Relaxed point defects in MgZn3O4 (Cm)

Each is one defect in a periodic cell, named by the atoms that it adds and removes. Nearby atoms may have rearranged, and its site needn't be the most stable one. Unless it was free, the lattice is the bulk crystal's, which may come from another functional.

O in place of one Mg atom (Mg8O37Zn27, charge +1, atomic moments summing to 0.9 μB), loosely relaxed in r2SCAN:
72
Lattice="0 -9.7511 0 9.1153 0 4.9312 0.554 -4.8755 9.8646" pbc="T T T"
O 0.088 -4.881 1.073
O 0.081 -1.739 1.183
O 2.787 -6.529 1.525
O 2.799 -3.234 1.528
Zn 1.792 -8.177 2.02
Zn 1.816 -4.877 2.041
Zn 1.817 -1.577 2.016
O 4.687 -8.135 3.589
O 4.638 -4.875 3.567
O 4.708 -1.602 3.584
O 1.51 -8.144 3.972
O 1.491 -4.881 3.989
O 1.524 -1.608 3.971
Zn 0.501 -6.524 4.441
Zn 0.515 -3.227 4.432
Zn 0.499 -9.756 4.494
Zn 6.381 -4.872 4.489
Zn 6.333 -7.955 4.588
Zn 6.373 -1.751 4.574
Mg 3.23 -8.14 4.922
Mg 3.22 -4.88 4.931
Mg 3.245 -1.619 4.917
O 3.313 -9.757 6.008
O 3.327 -6.515 6
O 3.331 -3.244 5.999
O 9.158 -8.022 6.139
O 6.032 -4.879 6.431
O 6.024 -11.369 6.464
O 6.009 -8.132 6.475
Zn 5.009 -9.758 7.011
Zn 5.027 -6.477 7.013
Zn 5.037 -3.27 7.001
Zn 1.904 -12.963 7.347
Zn 1.897 -6.579 7.344
Zn 7.777 -11.358 7.411
Zn 1.893 -9.772 7.365
Zn 7.747 -8.146 7.444
Zn 7.791 -4.882 7.371
O 2.009 -4.905 8.34
O 1.976 -11.386 8.496
O 7.844 -9.761 8.544
O 1.982 -8.154 8.49
O 7.834 -6.491 8.522
O 7.847 -3.258 8.507
O 4.707 -9.763 8.946
O 4.687 -6.488 8.945
O 4.691 -3.282 8.934
Zn 3.711 -11.392 9.445
Zn 3.71 -8.138 9.447
Zn 3.631 -4.887 9.429
Mg 0.57 -11.383 9.848
Mg 0.577 -8.138 9.838
Mg 6.429 -9.758 9.892
Mg 6.422 -6.497 9.878
Mg 6.429 -3.255 9.863
O 6.514 -11.392 10.959
O 6.518 -8.121 10.956
O 6.578 -4.872 10.979
O 9.276 -12.966 11.335
O 9.261 -6.531 11.345
O 9.251 -9.754 11.37
O 3.409 -4.868 11.379
Zn 8.377 -4.866 11.7
Zn 8.254 -11.371 11.883
Zn 8.254 -8.14 11.887
Zn 5.096 -11.377 12.313
Zn 5.106 -8.118 12.316
Zn 5.149 -4.864 12.318
O 7.961 -11.365 13.838
O 7.963 -8.127 13.839
O 8.159 -14.586 13.91
O 9.376 -14.426 14.468

O in place of one Mg atom (Mg8O37Zn27, charge -1, atomic moments summing to 0.9 μB), loosely relaxed in r2SCAN:
72
Lattice="0 -9.7511 0 9.1153 0 4.9312 0.554 -4.8755 9.8646" pbc="T T T"
O 0.077 -4.806 1.04
O 0.125 -7.923 1.222
O 0.157 -1.764 1.326
Zn 1.823 -8.139 2.025
Zn 1.79 -4.875 2.017
Zn 2.046 -1.551 2.133
O 4.628 -8.044 3.604
O 4.629 -4.868 3.58
O 4.573 -1.671 3.584
O 1.484 -11.367 4.004
O 1.505 -8.13 4.015
O 1.491 -4.87 3.973
Zn 0.487 -9.73 4.49
Zn 6.426 -8.095 4.542
Zn 0.486 -6.509 4.465
Zn 6.376 -4.884 4.5
Zn 0.491 -3.253 4.486
Zn 6.392 -1.64 4.497
Mg 3.227 -8.114 4.935
Mg 3.211 -4.876 4.937
Mg 3.209 -11.38 4.96
O 8.996 -1.064 5.015
O 3.319 -9.747 6.014
O 3.319 -6.499 6.01
O 3.292 -3.25 6.025
O 6.024 -4.875 6.445
O 6.025 -1.636 6.447
O 6.017 -8.109 6.472
Zn 5.046 -9.739 6.973
Zn 5.021 -6.486 7.008
Zn 5.014 -3.271 6.987
Zn 7.809 -8.109 7.35
Zn 1.87 -13.019 7.433
Zn 1.883 -9.759 7.358
Zn 1.889 -6.488 7.39
Zn 7.797 -4.886 7.355
Zn 7.68 -11.337 7.487
O 2.12 -4.891 8.412
O 1.97 -11.359 8.488
O 7.837 -9.718 8.532
O 1.988 -8.145 8.469
O 7.843 -6.469 8.518
O 7.858 -3.245 8.493
O 4.729 -12.981 8.926
O 4.723 -9.75 8.919
O 4.713 -6.5 8.947
Zn 3.708 -11.377 9.423
Zn 3.717 -8.123 9.413
Zn 3.704 -4.857 9.493
Mg 0.552 -8.076 9.781
Mg 6.445 -12.998 9.864
Mg 0.567 -11.368 9.865
Mg 6.43 -9.733 9.887
Mg 6.439 -6.489 9.866
O 6.539 -11.367 10.944
O 6.561 -4.865 10.893
O 6.525 -8.113 10.957
O 3.502 -14.578 11.447
O 3.376 -11.339 11.361
O 9.239 -9.752 11.367
O 3.353 -8.117 11.361
O 9.264 -6.515 11.356
O 9.266 -3.235 11.358
Zn 8.262 -11.385 11.917
Zn 8.263 -8.12 11.905
Zn 8.315 -4.878 11.895
Zn 5.104 -11.362 12.31
Zn 5.108 -8.135 12.321
Zn 5.335 -14.593 12.433
O 7.486 -14.616 13.604
O 7.914 -8.145 13.841
O 7.953 -11.353 13.853

O in place of one Mg atom (Mg8O37Zn27, charge -3, atomic moments summing to 0.9 μB), loosely relaxed in r2SCAN:
72
Lattice="0 -9.7511 0 9.1153 0 4.9312 0.554 -4.8755 9.8646" pbc="T T T"
O 0.097 -4.871 0.962
O 0.063 -7.825 1.096
O 0.063 -1.911 1.091
O 2.768 -6.548 1.51
O 2.77 -3.208 1.511
Zn 1.803 -4.877 1.948
Zn 1.636 -8.247 2.067
Zn 1.639 -1.505 2.064
O 4.737 -8.127 3.511
O 4.6 -4.88 3.511
O 4.734 -1.631 3.513
O 1.47 -4.878 3.911
O 1.755 -8.031 4.08
O 1.752 -1.721 4.077
Zn 6.532 -8.145 4.448
Zn 0.528 -6.556 4.39
Zn 0.53 -3.198 4.386
Zn 6.527 -1.607 4.45
Zn 6.336 -4.877 4.456
Zn 0.881 -9.751 4.606
Mg 3.183 -4.875 4.871
Mg 3.475 -8.1 4.982
Mg 3.47 -1.651 4.981
O 3.434 -9.751 6.031
O 3.356 -6.45 5.99
O 3.36 -3.299 5.989
O 5.931 -8.05 6.307
O 5.936 -1.701 6.312
O 6.085 -4.879 6.413
Zn 5.052 -6.456 6.995
Zn 5.058 -3.299 6.993
Zn 5.186 -9.751 7.091
Zn 7.815 -11.273 7.266
Zn 1.988 -9.749 7.337
Zn 7.81 -8.219 7.266
Zn 1.865 -6.453 7.314
Zn 7.868 -4.872 7.328
Zn 1.869 -3.29 7.311
O 9.184 -9.743 7.843
O 6.946 -9.749 8.188
O 2.094 -4.872 8.325
O 1.94 -11.388 8.385
O 1.938 -8.111 8.384
O 7.869 -6.518 8.46
O 7.871 -3.225 8.457
O 4.718 -6.5 8.929
O 4.722 -3.257 8.926
O 4.439 -9.755 8.991
Zn 3.604 -11.473 9.438
Zn 3.601 -8.038 9.439
Zn 3.617 -4.876 9.451
Mg 6.466 -6.505 9.813
Mg 6.468 -3.245 9.812
Mg 6.177 -9.751 9.913
O 6.502 -11.373 10.914
O 6.499 -8.129 10.915
O 6.554 -4.874 10.865
O 9.297 -9.751 11.329
O 9.238 -6.518 11.269
O 9.243 -3.228 11.266
O 3.396 -4.875 11.396
Zn 8.261 -11.371 11.814
Zn 8.26 -8.132 11.812
Zn 8.306 -4.871 11.863
Zn 5.056 -11.421 12.287
Zn 5.054 -8.089 12.29
Zn 5.168 -4.88 12.281
O 7.919 -11.316 13.732
O 7.918 -8.185 13.732
O 7.858 -4.877 13.694
Mg 9.641 -11.341 14.655
Mg 9.64 -8.153 14.656

O in place of one Zn atom (Mg9O37Zn26, charge +2), loosely relaxed in r2SCAN:
72
Lattice="0 -9.7511 0 9.1153 0 4.9312 0.554 -4.8755 9.8646" pbc="T T T"
Mg 0.051 -9.743 0.065
O 0.105 -8.103 1.13
O 0.086 -4.871 1.079
O 0.104 -1.637 1.122
O 2.772 -9.737 1.579
Zn 1.844 -4.87 1.975
Zn 1.819 -8.104 2.091
Zn 1.823 -1.63 2.071
Zn 4.566 -9.745 2.482
O 4.658 -4.875 3.534
O 4.624 -8.117 3.594
O 4.631 -1.633 3.581
O 1.538 -4.866 3.92
O 1.477 -11.39 4.03
O 7.382 -6.526 3.995
O 7.386 -3.242 4.001
O 1.463 -8.095 4.055
O 7.393 -9.746 4.184
Zn 0.502 -6.442 4.347
Zn 0.511 -3.281 4.353
Zn 0.472 -9.751 4.476
Zn 6.378 -8.165 4.492
Zn 6.376 -4.89 4.498
Zn 6.388 -1.591 4.472
Mg 3.223 -11.375 4.946
Mg 9.104 -6.509 4.947
Mg 3.245 -4.873 4.9
Mg 9.112 -3.237 4.944
Mg 3.217 -8.124 4.96
O 3.308 -9.753 6.031
O 3.288 -6.479 6.019
O 3.29 -3.264 6.011
O 6.003 -8.129 6.442
O 6.017 -4.878 6.431
O 6.021 -1.631 6.426
Zn 5.041 -3.249 6.943
Zn 5.039 -9.767 6.983
Zn 5.042 -6.501 6.95
Zn 1.887 -9.758 7.37
Zn 7.767 -8.134 7.37
Zn 7.766 -4.873 7.356
Zn 7.77 -1.617 7.368
Zn 2.039 -6.425 7.492
Zn 2.042 -3.302 7.488
O 1.923 -11.388 8.48
O 7.844 -9.752 8.494
O 1.918 -8.105 8.459
O 7.854 -6.493 8.496
O 7.856 -3.255 8.496
O 2.062 -4.866 8.619
O 4.688 -12.964 8.871
O 4.691 -9.755 8.919
O 4.695 -6.544 8.878
Zn 3.688 -11.373 9.413
Zn 3.686 -8.138 9.404
Zn 3.869 -4.876 9.54
Mg 6.429 -9.772 9.847
Mg 6.43 -6.53 9.837
Mg 6.417 -3.243 9.823
O 6.204 -4.885 10.787
O 6.557 -11.401 10.943
O 6.557 -8.138 10.937
O 3.366 -8.111 11.345
O 9.344 -5.971 11.337
O 3.365 -11.383 11.356
O 9.234 -9.816 11.372
O 9.312 -3.568 11.36
O 8.598 -4.828 11.684
Zn 8.206 -11.406 11.953
Zn 8.141 -8.337 11.987
Zn 5.112 -11.397 12.308
Zn 5.104 -8.107 12.305

O in place of one Zn atom (Mg9O37Zn26, charge -2), loosely relaxed in r2SCAN:
72
Lattice="0 -9.7511 0 9.1153 0 4.9312 0.554 -4.8755 9.8646" pbc="T T T"
O 0.098 -8.117 1.059
O 0.106 -4.882 1.061
O 0.097 -1.645 1.062
O 2.707 -9.759 1.547
Zn 1.792 -8.104 2.049
Zn 1.832 -4.882 2.028
Zn 1.788 -1.661 2.054
Zn 4.349 -9.759 2.693
O 4.628 -4.882 3.558
O 4.597 -1.675 3.65
O 4.595 -8.091 3.651
O 1.511 -8.143 3.971
O 7.374 -6.495 3.997
O 1.508 -4.884 3.956
O 7.38 -3.269 3.996
O 1.507 -1.626 3.979
O 7.382 -9.758 4.193
Zn 0.51 -9.756 4.519
Zn 6.418 -8.171 4.461
Zn 0.474 -6.486 4.519
Zn 6.378 -4.88 4.484
Zn 0.475 -3.279 4.53
Zn 6.421 -1.597 4.458
Mg 3.217 -4.881 4.93
Mg 3.177 -11.413 5.003
Mg 3.174 -8.095 5.006
O 3.287 -9.755 6.043
O 3.356 -6.467 6.042
O 3.356 -3.29 6.037
O 6.011 -8.134 6.441
O 6.073 -4.88 6.437
O 6.012 -1.635 6.438
Zn 5.049 -9.762 6.974
Zn 5.081 -6.497 6.981
Zn 5.077 -3.266 6.982
Zn 7.774 -8.16 7.33
Zn 7.774 -1.601 7.332
Zn 1.83 -9.752 7.393
Zn 1.9 -6.462 7.419
Zn 7.821 -4.881 7.387
Zn 1.91 -3.3 7.418
O 7.888 -6.543 8.433
O 7.889 -3.219 8.436
O 2.003 -11.365 8.529
O 7.877 -9.756 8.495
O 2.004 -8.145 8.534
O 2.089 -4.883 8.569
O 4.775 -12.967 8.906
O 4.766 -9.75 8.933
O 4.784 -6.538 8.907
Zn 3.758 -11.376 9.415
Zn 3.759 -8.121 9.417
Zn 3.853 -4.88 9.505
Mg 0.553 -11.381 9.841
Mg 0.555 -8.132 9.845
Mg 0.584 -4.882 9.829
Mg 6.49 -9.757 9.884
Mg 6.541 -6.479 9.886
Mg 6.533 -3.282 9.88
O 7.333 -4.88 10.781
O 5.79 -4.876 10.856
O 6.537 -11.392 10.958
O 6.537 -8.124 10.959
O 9.453 -12.812 11.329
O 9.463 -6.736 11.313
O 3.378 -11.381 11.366
O 9.211 -9.764 11.38
O 3.376 -8.132 11.367
Zn 8.287 -11.455 11.916
Zn 8.288 -8.074 11.917
Zn 5.123 -11.404 12.316
Zn 5.121 -8.112 12.315

O in place of one Zn atom (Mg9O37Zn26, charge -4), loosely relaxed in r2SCAN:
72
Lattice="0 -9.7511 0 9.1153 0 4.9312 0.554 -4.8755 9.8646" pbc="T T T"
O 0.088 -8.138 0.989
O 0.089 -1.612 0.991
O 0.088 -4.876 1.138
O 2.817 -6.505 1.53
O 2.818 -3.244 1.53
O 2.534 -9.749 1.659
Zn 1.708 -8.061 2.108
Zn 1.83 -4.873 2.076
Zn 1.709 -1.687 2.108
Zn 4.303 -9.752 2.628
O 4.673 -4.883 3.554
O 4.551 -8.094 3.663
O 4.55 -1.664 3.658
O 1.438 -8.076 4.024
O 7.37 -6.497 4.024
O 1.613 -4.878 3.985
O 7.37 -3.255 4.028
O 1.439 -1.673 4.024
O 7.402 -9.75 4.094
Zn 6.386 -8.191 4.422
Zn 6.385 -1.561 4.417
Zn 0.512 -9.75 4.514
Zn 6.392 -4.877 4.536
Zn 0.315 -6.336 4.633
Zn 0.319 -3.412 4.624
Mg 3.12 -11.434 5.013
Mg 3.117 -8.065 5.015
Mg 9.105 -6.477 4.953
Mg 3.278 -4.873 4.96
Mg 9.105 -3.273 4.954
O 3.218 -9.75 6.043
O 3.425 -6.465 6.064
O 3.426 -3.281 6.064
O 5.961 -11.309 6.367
O 5.962 -8.186 6.371
O 0.482 -12.685 6.485
O 0.478 -6.823 6.49
O 6.118 -4.874 6.472
Zn 4.965 -9.748 6.993
Zn 5.163 -6.504 7.016
Zn 5.166 -3.24 7.012
Zn 7.743 -11.238 7.225
Zn 7.746 -8.267 7.227
Zn 1.785 -9.75 7.414
Zn 2.028 -6.472 7.492
Zn 2.031 -3.283 7.493
Zn 7.841 -4.88 7.623
O 7.807 -6.745 8.304
O 7.808 -3.013 8.302
O 7.882 -9.754 8.497
O 2.02 -11.32 8.597
O 2.021 -8.183 8.599
O 2.21 -4.877 8.611
O 4.802 -12.925 8.904
O 4.801 -6.573 8.907
O 4.793 -9.75 8.961
Zn 3.789 -11.384 9.459
Zn 3.791 -8.118 9.459
Mg 0.622 -4.876 9.749
Zn 3.982 -4.876 9.684
Mg 6.532 -9.754 9.904
Mg 6.623 -6.319 9.911
O 8.052 -4.868 9.895
Mg 6.612 -3.434 9.906
O 5.68 -4.88 10.84
O 6.562 -11.432 10.968
O 6.562 -8.077 10.968
O 9.176 -9.754 11.389
Zn 8.295 -11.451 11.941
Zn 8.293 -8.059 11.943
Zn 5.13 -11.421 12.313
Zn 5.13 -8.095 12.313

O in place of one Zn atom (Mg9O37Zn26, charge +1, atomic moments summing to 0.9 μB), loosely relaxed in r2SCAN:
72
Lattice="0 -9.7511 0 9.1153 0 4.9312 0.554 -4.8755 9.8646" pbc="T T T"
Mg 0.05 -9.743 0.071
O 0.099 -8.097 1.133
O 0.084 -4.873 1.072
O 0.1 -1.646 1.12
O 2.753 -9.738 1.6
Zn 1.844 -4.871 1.972
Zn 1.816 -8.101 2.097
Zn 1.821 -1.633 2.076
Zn 4.563 -9.751 2.492
O 4.661 -4.878 3.531
O 4.622 -8.113 3.596
O 4.629 -1.646 3.584
O 1.541 -4.86 3.914
O 1.481 -11.384 4.038
O 1.458 -8.09 4.067
O 7.385 -9.749 4.222
Zn 0.496 -6.431 4.363
Zn 0.512 -3.277 4.359
Zn 0.472 -9.749 4.472
Zn 6.376 -8.153 4.497
Zn 6.38 -4.899 4.492
Zn 6.386 -1.606 4.477
Mg 3.227 -11.377 4.948
Mg 9.105 -6.51 4.943
Mg 3.243 -4.872 4.893
Mg 9.114 -3.238 4.938
Mg 3.217 -8.117 4.959
O 3.305 -9.751 6.025
O 3.287 -6.474 6.012
O 3.296 -3.267 6.005
O 6.004 -8.122 6.449
O 6.023 -4.881 6.42
O 6.016 -1.635 6.434
Zn 5.043 -3.255 6.949
Zn 5.044 -9.763 6.98
Zn 5.036 -6.497 6.957
Zn 1.889 -9.759 7.369
Zn 7.758 -8.126 7.373
Zn 7.766 -4.874 7.357
Zn 7.763 -1.623 7.365
Zn 2.023 -6.414 7.484
Zn 2.042 -3.307 7.484
O 1.925 -11.386 8.48
O 7.844 -9.752 8.494
O 1.912 -8.105 8.451
O 7.848 -6.489 8.502
O 7.856 -3.258 8.498
O 2.06 -4.862 8.628
O 4.685 -12.964 8.872
O 4.693 -9.754 8.923
O 4.688 -6.541 8.881
Zn 3.69 -11.374 9.413
Zn 3.682 -8.136 9.395
Zn 3.866 -4.874 9.569
Mg 6.428 -9.775 9.845
Mg 6.419 -6.521 9.84
Mg 6.412 -3.254 9.824
O 6.173 -4.885 10.78
O 6.566 -11.404 10.939
O 6.559 -8.139 10.934
O 3.365 -8.11 11.342
O 9.374 -5.972 11.327
O 9.343 -3.525 11.35
O 3.369 -11.385 11.36
O 9.233 -9.821 11.369
O 8.618 -4.811 11.673
Zn 8.236 -11.447 11.931
Zn 8.147 -8.339 11.979
Zn 5.117 -11.402 12.3
Zn 5.099 -8.109 12.299
O 7.945 -11.401 13.84
O 7.945 -8.127 13.855

O in place of one Zn atom (Mg9O37Zn26, charge -1, atomic moments summing to 0.9 μB), loosely relaxed in r2SCAN:
72
Lattice="0 -9.7511 0 9.1153 0 4.9312 0.554 -4.8755 9.8646" pbc="T T T"
O 0.109 -8.132 1.063
O 0.106 -4.88 1.071
O 0.108 -1.631 1.066
O 2.782 -9.756 1.548
Zn 1.808 -8.122 2.047
Zn 1.829 -4.879 2.039
Zn 1.809 -1.641 2.044
Zn 4.394 -9.759 2.703
O 4.609 -8.087 3.637
O 4.63 -4.878 3.57
O 4.608 -1.678 3.638
O 1.507 -8.137 3.984
O 7.384 -6.49 4.008
O 1.497 -4.881 3.976
O 7.385 -3.268 4.006
O 1.512 -1.618 3.977
O 7.363 -9.759 4.156
Zn 0.505 -9.758 4.506
Zn 6.422 -8.161 4.476
Zn 0.476 -6.497 4.49
Zn 6.376 -4.878 4.499
Zn 0.483 -3.259 4.501
Zn 6.418 -1.603 4.479
Mg 3.217 -4.878 4.934
Mg 3.191 -11.414 4.996
Mg 3.193 -8.101 4.994
O 3.296 -9.756 6.033
O 3.319 -6.475 6.045
O 3.334 -3.287 6.047
O 6.003 -8.129 6.449
O 6.047 -4.887 6.447
O 6.009 -1.646 6.453
Zn 5.05 -9.766 6.977
Zn 5.052 -6.503 6.984
Zn 5.057 -3.271 6.996
Zn 7.777 -8.173 7.32
Zn 7.779 -1.605 7.33
Zn 1.871 -9.755 7.401
Zn 1.879 -6.456 7.411
Zn 7.805 -4.889 7.372
Zn 1.89 -3.286 7.412
O 7.885 -6.552 8.425
O 7.885 -3.228 8.437
O 1.998 -11.373 8.526
O 7.87 -9.76 8.5
O 1.986 -8.125 8.514
O 2.059 -4.877 8.551
O 4.746 -9.755 8.934
O 4.766 -6.529 8.922
O 4.774 -3.239 8.937
Zn 3.75 -11.388 9.428
Zn 3.74 -8.128 9.417
Zn 3.815 -4.886 9.485
Mg 6.526 -6.535 9.847
Mg 0.557 -4.881 9.821
Mg 0.562 -11.382 9.859
Mg 6.472 -9.762 9.878
Mg 0.56 -8.129 9.859
Mg 6.536 -3.241 9.867
O 7.424 -4.912 10.709
O 5.951 -4.893 10.887
O 6.545 -11.384 10.969
O 6.542 -8.135 10.962
O 9.419 -12.783 11.315
O 9.392 -6.694 11.317
O 3.37 -11.382 11.375
O 9.238 -9.745 11.383
O 3.37 -8.13 11.366
Zn 8.28 -11.407 11.94
Zn 8.27 -8.1 11.938
Zn 5.115 -11.385 12.319
Zn 5.113 -8.124 12.314

O in place of one Zn atom (Mg9O37Zn26, charge -3, atomic moments summing to 0.9 μB), relaxed in r2SCAN:
72
Lattice="0 -9.7511 0 9.1153 0 4.9312 0.554 -4.8755 9.8646" pbc="T T T"
Mg 0.002 -6.49 0.001
O 0.106 -8.135 1.013
O 0.107 -1.616 1.015
O 0.104 -4.875 1.094
O 2.82 -6.502 1.532
O 2.819 -3.253 1.532
O 2.64 -9.755 1.639
Zn 1.748 -8.082 2.098
Zn 1.824 -4.877 2.068
Zn 1.747 -1.675 2.101
Zn 4.379 -9.75 2.655
O 4.635 -4.881 3.555
O 4.573 -8.086 3.666
O 4.57 -1.668 3.66
O 1.451 -8.093 4.013
O 7.369 -6.493 4.028
O 1.507 -4.876 3.99
O 7.371 -3.261 4.026
O 1.447 -1.663 4.016
O 7.387 -9.753 4.134
Zn 6.395 -1.579 4.45
Zn 0.511 -9.752 4.525
Zn 6.398 -8.178 4.454
Zn 6.371 -4.877 4.508
Zn 0.336 -6.387 4.628
Zn 0.33 -3.366 4.631
Mg 3.222 -4.873 4.94
Mg 3.132 -11.424 5.005
Mg 3.132 -8.077 5.007
O 3.246 -9.751 6.04
O 3.392 -6.461 6.047
O 3.393 -3.286 6.048
O 5.986 -11.341 6.412
O 5.987 -8.163 6.416
O 0.434 -12.712 6.486
O 0.438 -6.797 6.478
O 6.085 -4.879 6.453
Zn 4.994 -9.753 6.989
Zn 5.114 -6.505 6.999
Zn 5.117 -3.251 6.995
Zn 7.77 -11.281 7.261
Zn 7.772 -8.221 7.262
Zn 1.814 -9.749 7.41
Zn 1.998 -6.463 7.476
Zn 7.823 -4.878 7.47
Zn 2.001 -3.285 7.478
O 7.87 -6.645 8.33
O 7.867 -3.108 8.327
O 7.881 -9.751 8.493
O 2.026 -11.333 8.576
O 2.028 -8.165 8.576
O 2.191 -4.875 8.609
O 4.795 -12.941 8.908
O 4.797 -6.553 8.914
O 4.785 -9.749 8.957
Zn 3.782 -11.377 9.456
Zn 3.783 -8.121 9.457
Zn 3.965 -4.869 9.647
Mg 0.61 -4.877 9.767
Mg 6.519 -9.749 9.896
Mg 0.556 -8.135 9.865
Mg 6.583 -6.383 9.883
Mg 6.576 -3.361 9.876
O 7.91 -4.87 10.095
O 5.788 -4.871 10.858
O 6.558 -11.414 10.959
O 6.559 -8.086 10.961
O 9.194 -9.753 11.396
Zn 8.285 -11.436 11.948
Zn 8.289 -8.07 11.945
Zn 5.133 -11.415 12.314
Zn 5.132 -8.099 12.314

Mg in place of one O atom (Mg10O35Zn27, charge +2), relaxed in r2SCAN:
72
Lattice="0 -9.7511 0 9.1153 0 4.9312 0.554 -4.8755 9.8646" pbc="T T T"
Zn 1.766 -4.88 2.018
Zn 1.827 -8.038 2.126
Zn 1.829 -1.714 2.123
O 4.504 -8.131 3.461
O 4.633 -4.873 3.52
O 4.495 -1.618 3.459
O 1.392 -11.404 3.997
O 1.397 -8.106 4.003
O 7.312 -6.559 3.962
O 1.558 -4.884 3.983
O 7.311 -3.197 3.966
Zn 6.335 -8.258 4.166
Zn 6.315 -1.513 4.185
Zn 6.377 -4.88 4.435
Zn 0.428 -9.754 4.484
Zn 0.519 -6.412 4.618
Zn 0.52 -3.352 4.608
Mg 3.16 -11.367 4.894
Mg 3.168 -8.133 4.897
Mg 9.045 -6.55 4.899
Mg 3.288 -4.877 4.935
Mg 9.043 -3.202 4.902
O 3.255 -9.751 5.99
Mg 7.557 -9.754 5.967
O 9.092 -8.259 5.997
O 3.348 -6.539 5.986
O 9.153 -4.877 5.966
O 3.351 -3.211 5.98
O 9.088 -1.49 5.994
O 6.19 -11.244 6.315
O 6.19 -8.266 6.308
O 6.01 -4.879 6.395
Zn 5.123 -6.602 6.848
Zn 5.12 -3.158 6.852
Zn 4.937 -9.753 6.957
Zn 1.89 -6.521 7.324
Zn 7.747 -4.882 7.326
Zn 1.892 -3.229 7.316
Zn 1.842 -9.746 7.391
Zn 7.845 -7.911 7.562
Zn 7.852 -1.849 7.565
O 7.819 -9.755 8.329
O 2.202 -4.874 8.351
O 1.922 -11.397 8.491
O 1.923 -8.103 8.498
O 7.897 -6.378 8.595
O 7.893 -3.384 8.594
O 4.831 -12.914 8.824
O 4.835 -6.589 8.821
O 4.69 -9.751 8.875
Zn 4.02 -4.877 9.127
Zn 3.693 -11.383 9.368
Zn 3.695 -8.118 9.371
Mg 6.426 -9.754 9.795
Mg 6.466 -13.014 9.92
Mg 6.468 -6.494 9.921
Mg 1.498 -4.874 10.092
O 6.535 -11.351 10.91
O 6.533 -8.156 10.911
O 6.462 -4.878 10.995
O 3.16 -4.877 11.184
O 3.311 -11.374 11.312
O 9.221 -9.755 11.345
O 3.307 -8.133 11.313
O 9.19 -3.327 11.45
O 9.182 -6.43 11.461
Zn 8.254 -11.384 11.892
Zn 8.251 -8.132 11.895
Zn 5.088 -11.334 12.245
Zn 5.083 -8.165 12.242
Zn 4.93 -4.871 12.196
Zn 8.136 -4.875 12.185

Mg in place of one O atom (Mg10O35Zn27, charge +4), loosely relaxed in r2SCAN:
72
Lattice="0 -9.7511 0 9.1153 0 4.9312 0.554 -4.8755 9.8646" pbc="T T T"
O 0.106 -1.615 1.031
O 0.162 -4.96 1.066
Zn 1.875 -4.973 2.028
Zn 1.61 -1.969 2.142
Zn 1.42 -7.795 2.154
Zn 4.707 -6.24 2.67
Zn 5.274 -0.191 2.956
O 4.568 -8.148 3.368
O 4.631 -4.733 3.714
O 4.669 -1.761 3.717
O 7.271 -6.483 3.94
O 7.2 -0.043 3.917
O 1.452 -8.154 3.989
O 1.538 -4.963 3.963
O 1.532 -1.625 3.994
Zn 0.598 -3.316 4.442
Zn 0.458 -9.784 4.504
Zn 0.436 -6.511 4.521
Zn 6.375 -8.069 4.554
Zn 6.395 -4.828 4.61
Zn 6.439 -1.832 4.673
Mg 3.208 -8.149 4.875
Mg 3.217 -11.41 5.004
Mg 3.194 -4.878 5.02
O 3.282 -9.746 5.991
O 9.071 -8.141 5.956
O 3.299 -6.545 6.01
O 3.283 -3.271 6.13
O 5.976 -8.169 6.423
O 6.005 -11.402 6.544
O 6.002 -4.886 6.533
Zn 4.973 -9.77 6.981
Zn 5.027 -6.556 6.955
Zn 5.03 -3.256 7.03
Zn 1.751 -12.969 7.33
Zn 1.836 -9.751 7.325
Zn 1.828 -6.598 7.315
Zn 7.826 -4.946 7.321
Zn 7.797 -11.327 7.352
Zn 7.669 -8.151 7.43
O 8.051 -3.265 8.324
O 1.837 -4.888 8.425
O 1.895 -11.391 8.462
O 7.829 -9.773 8.523
O 1.97 -8.157 8.468
O 7.818 -6.508 8.516
O 4.697 -9.78 8.927
O 4.681 -6.517 8.928
Zn 3.661 -4.937 8.882
O 4.721 -13.07 9.128
Zn 3.621 -11.322 9.314
Zn 3.695 -8.163 9.388
Mg 6.768 -3.262 9.691
Mg 6.405 -9.781 9.879
Mg 0.614 -8.185 9.854
Mg 6.396 -6.492 9.887
O 6.379 -11.511 10.946
O 6.488 -8.137 10.957
O 6.356 -4.766 10.959
Mg 4.83 -13.053 11.157
O 9.133 -3.253 11.262
O 3.456 -11.59 11.359
O 9.18 -9.786 11.356
O 3.355 -8.185 11.357
O 9.176 -6.537 11.363
Zn 8.204 -11.378 11.879
Zn 8.211 -8.169 11.925
Zn 8.335 -4.899 11.861
Zn 5.092 -8.102 12.304
O 8.007 -8.185 13.88
Mg 9.576 -11.377 14.706
Mg 9.554 -4.898 14.731
